Relaxed surfaces of KNi9Ge4 (I4/mcm)

Miller indices refer to the conventional cell with roughly a = 8.1 Å, c = 11.8 Å. A slab's termination, or an adsorbate's site, needn't be the most stable one. Unless it was free, the lattice is the bulk crystal's, which may come from another functional.

A (101) slab (16 Ge, 4 K and 36 Ni atoms), relaxed in RPBE with the first 32 atoms held:
56
Lattice="8.0844 0 0 -4.0422 7.2389 0 0 0 28.6708" pbc="T T F"
Ge 5.449 0.033 10.822
Ni 3.485 1.799 10.831
Ni -0.983 6.464 10.788
K 4.042 5.215 11.133
Ni -0.557 1.392 11.436
Ge 1.407 3.159 11.445
Ni -0.983 3.967 11.478
Ni 1.657 0.778 12.348
Ni 0.983 5.366 12.42
Ge 5.449 2.473 12.464
Ni 4.042 0.467 12.81
Ni 3.059 2.808 13.2
Ge -1.407 5.701 13.156
Ni 6.428 0.156 13.272
Ni 5.025 4.206 14.142
Ge 2.635 5.015 14.175
Ni -3.485 6.781 14.184
K 0 2.958 14.487
Ge 2.635 0.902 14.798
Ni 5.025 1.71 14.832
Ni 0.557 6.374 14.789
Ni -1.657 5.76 15.701
Ge 6.677 0.216 15.817
Ni 3.059 3.108 15.773
Ni 4.042 5.449 16.163
Ge 5.449 3.443 16.509
Ni 0.983 0.551 16.554
Ni 1.657 5.138 16.625
Ni -0.983 1.949 17.495
Ge 1.407 2.757 17.528
Ni -0.557 4.524 17.538
K 4.042 0.701 17.84
K 4.117 0.438 7.377
Ge 2.869 5.336 8.201
Ni 4.59 3.723 8.425
Ni -2.972 6.142 8.511
Ge -1.338 4.609 9.106
Ni 7.139 0.302 9.186
Ni 2.392 3.136 9.155
Ni 0.017 2.701 9.392
Ge 1.446 0.806 9.767
Ni 0.987 5.106 9.761
Ni 5.737 2.37 9.976
Ni 3.495 4.136 18.162
Ge -2.744 5.889 18.229
Ni 2.999 6.71 18.265
Ni 5.735 3.539 18.985
Ni 0.962 0.841 19.21
Ge 1.453 5.107 19.25
Ni 0.011 3.224 19.576
Ni 2.384 2.789 19.812
Ni -0.962 5.611 19.765
Ge 6.719 1.334 19.88
Ni 1.046 7.033 20.462
Ni 4.576 2.234 20.591
Ge 2.857 0.588 20.735

A (101) slab (16 Ge, 4 K and 36 Ni atoms), relaxed in RPBE with the first 39 atoms held:
56
Lattice="8.0844 0 0 -4.0422 7.2389 0 0 0 28.6708" pbc="T T F"
K 4.117 0.438 6.127
Ge 2.869 5.336 6.951
Ni 4.59 3.723 7.175
Ni -2.972 6.142 7.261
Ni 7.139 0.302 7.936
Ni 2.392 3.136 7.905
Ge -1.338 4.609 7.856
Ni 0.017 2.701 8.142
Ge 1.446 0.806 8.517
Ni 0.987 5.106 8.511
Ni 5.737 2.37 8.726
Ni -0.983 6.464 9.538
Ge 5.449 0.033 9.572
Ni 3.485 1.799 9.581
K 4.042 5.215 9.883
Ni -0.557 1.392 10.186
Ge 1.407 3.159 10.195
Ni -0.983 3.967 10.228
Ni 1.657 0.778 11.098
Ge 5.449 2.473 11.214
Ni 0.983 5.366 11.17
Ni 4.042 0.467 11.56
Ge -1.407 5.701 11.906
Ni 6.428 0.156 12.022
Ni 3.059 2.808 11.95
Ni 5.025 4.206 12.892
Ge 2.635 5.015 12.925
Ni -3.485 6.781 12.934
K 0 2.958 13.237
Ge 2.635 0.902 13.548
Ni 0.557 6.374 13.539
Ni 5.025 1.71 13.582
Ni 3.059 3.108 14.523
Ni -1.657 5.76 14.451
Ge 6.677 0.216 14.567
Ni 4.042 5.449 14.913
Ni 0.983 0.551 15.304
Ge 5.449 3.443 15.259
Ni 1.657 5.138 15.375
Ni -0.964 1.954 16.228
Ni -0.542 4.501 16.237
Ge 1.38 2.764 16.27
K 4.04 0.672 16.466
Ni 3.498 4.13 16.908
Ge -2.751 5.892 16.973
Ni 2.995 6.712 17.007
Ni 5.748 3.549 17.709
Ni 0.957 0.844 17.944
Ge 1.468 5.103 17.999
Ni 0.011 3.235 18.32
Ni 2.374 2.786 18.54
Ni -0.946 5.611 18.467
Ge 6.72 1.346 18.607
Ni 1.044 7.051 19.155
Ni 4.568 2.25 19.286
Ge 2.864 0.586 19.428

A (101) slab (16 Ge, 4 K and 36 Ni atoms), relaxed in RPBE with the first 41 atoms held:
56
Lattice="8.0844 0 0 -4.0422 7.2389 0 0 0 28.6708" pbc="T T F"
Ge 2.857 0.588 6.686
Ni 4.576 2.234 6.829
Ni 1.046 7.033 6.958
Ge 6.719 1.334 7.541
Ni 2.384 2.789 7.608
Ni -0.962 5.611 7.656
Ni 0.011 3.224 7.844
Ni 0.962 0.841 8.211
Ge 1.453 5.107 8.171
Ni 5.735 3.539 8.435
Ge -2.744 5.889 9.192
Ni 2.999 6.71 9.156
Ni 3.495 4.136 9.259
K 4.042 0.701 9.581
Ni -0.983 1.949 9.926
Ge 1.407 2.757 9.893
Ni -0.557 4.524 9.883
Ni 1.657 5.138 10.796
Ni 0.983 0.551 10.867
Ge 5.449 3.443 10.912
Ni 4.042 5.449 11.258
Ge 6.677 0.216 11.603
Ni 3.059 3.108 11.648
Ni -1.657 5.76 11.72
Ge 2.635 0.902 12.623
Ni 5.025 1.71 12.589
Ni 0.557 6.374 12.632
K 0 2.958 12.934
Ge 2.635 5.015 13.246
Ni -3.485 6.781 13.237
Ni 5.025 4.206 13.279
Ni 6.428 0.156 14.149
Ni 3.059 2.808 14.22
Ge -1.407 5.701 14.265
Ni 4.042 0.467 14.611
Ge 5.449 2.473 14.957
Ni 0.983 5.366 15.001
Ni 1.657 0.778 15.073
Ni -0.983 3.967 15.942
Ni -0.557 1.392 15.985
Ge 1.407 3.159 15.976
K 4.046 5.243 16.171
Ge 5.37 0.016 16.633
Ni 3.506 1.786 16.614
Ni -1.034 6.45 16.71
Ni 5.744 2.357 17.439
Ge 1.429 0.81 17.655
Ni 0.966 5.085 17.661
Ni 0.007 2.687 18.037
Ni 7.12 0.287 18.207
Ni 2.375 3.125 18.256
Ge -1.352 4.581 18.326
Ni -2.986 6.123 18.868
Ni 4.569 3.704 18.956
Ge 2.865 5.326 19.176
K 4.104 0.432 20.048

A (101) slab with H added as an adsorbate (16 Ge, 1 H, 4 K and 36 Ni atoms), relaxed in RPBE with the first 39 atoms held:
57
Lattice="8.0844 0 0 -4.0422 7.2389 0 0 0 28.6708" pbc="T T F"
K 4.117 0.438 6.127
Ge 2.869 5.336 6.951
Ni 4.59 3.723 7.175
Ni -2.972 6.142 7.261
Ni 7.139 0.302 7.936
Ni 2.392 3.136 7.905
Ge -1.338 4.609 7.856
Ni 0.017 2.701 8.142
Ge 1.446 0.806 8.517
Ni 0.987 5.106 8.511
Ni 5.737 2.37 8.726
Ni -0.983 6.464 9.538
Ge 5.449 0.033 9.572
Ni 3.485 1.799 9.581
K 4.042 5.215 9.883
Ni -0.557 1.392 10.186
Ge 1.407 3.159 10.195
Ni -0.983 3.967 10.228
Ni 1.657 0.778 11.098
Ge 5.449 2.473 11.214
Ni 0.983 5.366 11.17
Ni 4.042 0.467 11.56
Ge -1.407 5.701 11.906
Ni 6.428 0.156 12.022
Ni 3.059 2.808 11.95
Ni 5.025 4.206 12.892
Ge 2.635 5.015 12.925
Ni -3.485 6.781 12.934
K 0 2.958 13.237
Ge 2.635 0.902 13.548
Ni 0.557 6.374 13.539
Ni 5.025 1.71 13.582
Ni 3.059 3.108 14.523
Ni -1.657 5.76 14.451
Ge 6.677 0.216 14.567
Ni 4.042 5.449 14.913
Ni 0.983 0.551 15.304
Ge 5.449 3.443 15.259
Ni 1.657 5.138 15.375
Ni -0.971 1.953 16.243
Ni -0.555 4.489 16.245
Ge 1.38 2.752 16.281
K 4.056 0.679 16.486
Ni 3.495 4.159 16.89
Ge -2.72 5.91 16.941
Ni 3.009 6.715 17.003
Ni 5.743 3.55 17.746
Ge 1.427 5.104 17.941
Ni 0.982 0.827 17.977
Ni 0.016 3.208 18.324
H 4.059 3.403 18.379
Ni -0.953 5.603 18.476
Ge 6.746 1.3 18.633
Ni 2.401 2.78 18.562
Ni 1.076 6.985 19.21
Ge 2.896 0.552 19.446
Ni 4.632 2.152 19.392

A (101) slab with H added as an adsorbate (16 Ge, 1 H, 4 K and 36 Ni atoms), relaxed in RPBE with the first 41 atoms held:
57
Lattice="8.0844 0 0 -4.0422 7.2389 0 0 0 28.6708" pbc="T T F"
Ge 2.857 0.588 6.686
Ni 4.576 2.234 6.829
Ni 1.046 7.033 6.958
Ge 6.719 1.334 7.541
Ni 2.384 2.789 7.608
Ni -0.962 5.611 7.656
Ni 0.011 3.224 7.844
Ni 0.962 0.841 8.211
Ge 1.453 5.107 8.171
Ni 5.735 3.539 8.435
Ge -2.744 5.889 9.192
Ni 2.999 6.71 9.156
Ni 3.495 4.136 9.259
K 4.042 0.701 9.581
Ni -0.983 1.949 9.926
Ge 1.407 2.757 9.893
Ni -0.557 4.524 9.883
Ni 1.657 5.138 10.796
Ni 0.983 0.551 10.867
Ge 5.449 3.443 10.912
Ni 4.042 5.449 11.258
Ge 6.677 0.216 11.603
Ni 3.059 3.108 11.648
Ni -1.657 5.76 11.72
Ge 2.635 0.902 12.623
Ni 5.025 1.71 12.589
Ni 0.557 6.374 12.632
K 0 2.958 12.934
Ge 2.635 5.015 13.246
Ni -3.485 6.781 13.237
Ni 5.025 4.206 13.279
Ni 6.428 0.156 14.149
Ni 3.059 2.808 14.22
Ge -1.407 5.701 14.265
Ni 4.042 0.467 14.611
Ge 5.449 2.473 14.957
Ni 0.983 5.366 15.001
Ni 1.657 0.778 15.073
Ni -0.983 3.967 15.942
Ni -0.557 1.392 15.985
Ge 1.407 3.159 15.976
K 4.062 5.235 16.188
Ni 3.504 1.756 16.587
Ge 1.355 7.238 16.613
Ni -1.019 6.446 16.709
Ni 5.752 2.353 17.462
Ge 1.413 0.811 17.63
Ni 0.996 5.099 17.691
Ni 0.025 2.708 18.031
H 4.066 2.53 18.083
Ni 7.126 0.288 18.21
Ni 2.406 3.135 18.27
Ge -1.319 4.615 18.342
Ni -2.948 6.174 18.914
Ni 4.643 3.786 19.063
Ge 2.902 5.354 19.193
K 4.122 0.415 20.064

A (101) slab with H added as an adsorbate (16 Ge, 1 H, 4 K and 36 Ni atoms), relaxed in RPBE with the first 41 atoms held:
57
Lattice="8.0844 0 0 -4.0422 7.2389 0 0 0 28.6708" pbc="T T F"
Ge 2.857 0.588 6.686
Ni 4.576 2.234 6.829
Ni 1.046 7.033 6.958
Ge 6.719 1.334 7.541
Ni 2.384 2.789 7.608
Ni -0.962 5.611 7.656
Ni 0.011 3.224 7.844
Ni 0.962 0.841 8.211
Ge 1.453 5.107 8.171
Ni 5.735 3.539 8.435
Ge -2.744 5.889 9.192
Ni 2.999 6.71 9.156
Ni 3.495 4.136 9.259
K 4.042 0.701 9.581
Ni -0.983 1.949 9.926
Ge 1.407 2.757 9.893
Ni -0.557 4.524 9.883
Ni 1.657 5.138 10.796
Ni 0.983 0.551 10.867
Ge 5.449 3.443 10.912
Ni 4.042 5.449 11.258
Ge 6.677 0.216 11.603
Ni 3.059 3.108 11.648
Ni -1.657 5.76 11.72
Ge 2.635 0.902 12.623
Ni 5.025 1.71 12.589
Ni 0.557 6.374 12.632
K 0 2.958 12.934
Ge 2.635 5.015 13.246
Ni -3.485 6.781 13.237
Ni 5.025 4.206 13.279
Ni 6.428 0.156 14.149
Ni 3.059 2.808 14.22
Ge -1.407 5.701 14.265
Ni 4.042 0.467 14.611
Ge 5.449 2.473 14.957
Ni 0.983 5.366 15.001
Ni 1.657 0.778 15.073
Ni -0.983 3.967 15.942
Ni -0.557 1.392 15.985
Ge 1.407 3.159 15.976
K 4.051 5.256 16.172
Ge 5.37 0.024 16.64
Ni 3.493 1.771 16.618
Ni -1.033 6.46 16.671
Ni 5.742 2.366 17.44
Ni 0.931 5.083 17.65
Ge 1.453 0.799 17.741
Ni -0.004 2.706 18.029
Ni 7.143 0.295 18.196
Ni 2.373 3.138 18.241
Ge -1.385 4.642 18.315
Ni 4.561 3.747 18.935
Ge 2.84 5.342 19.143
Ni -2.966 6.19 19.139
K 4.163 0.494 20.168
H -2.194 6.558 20.396
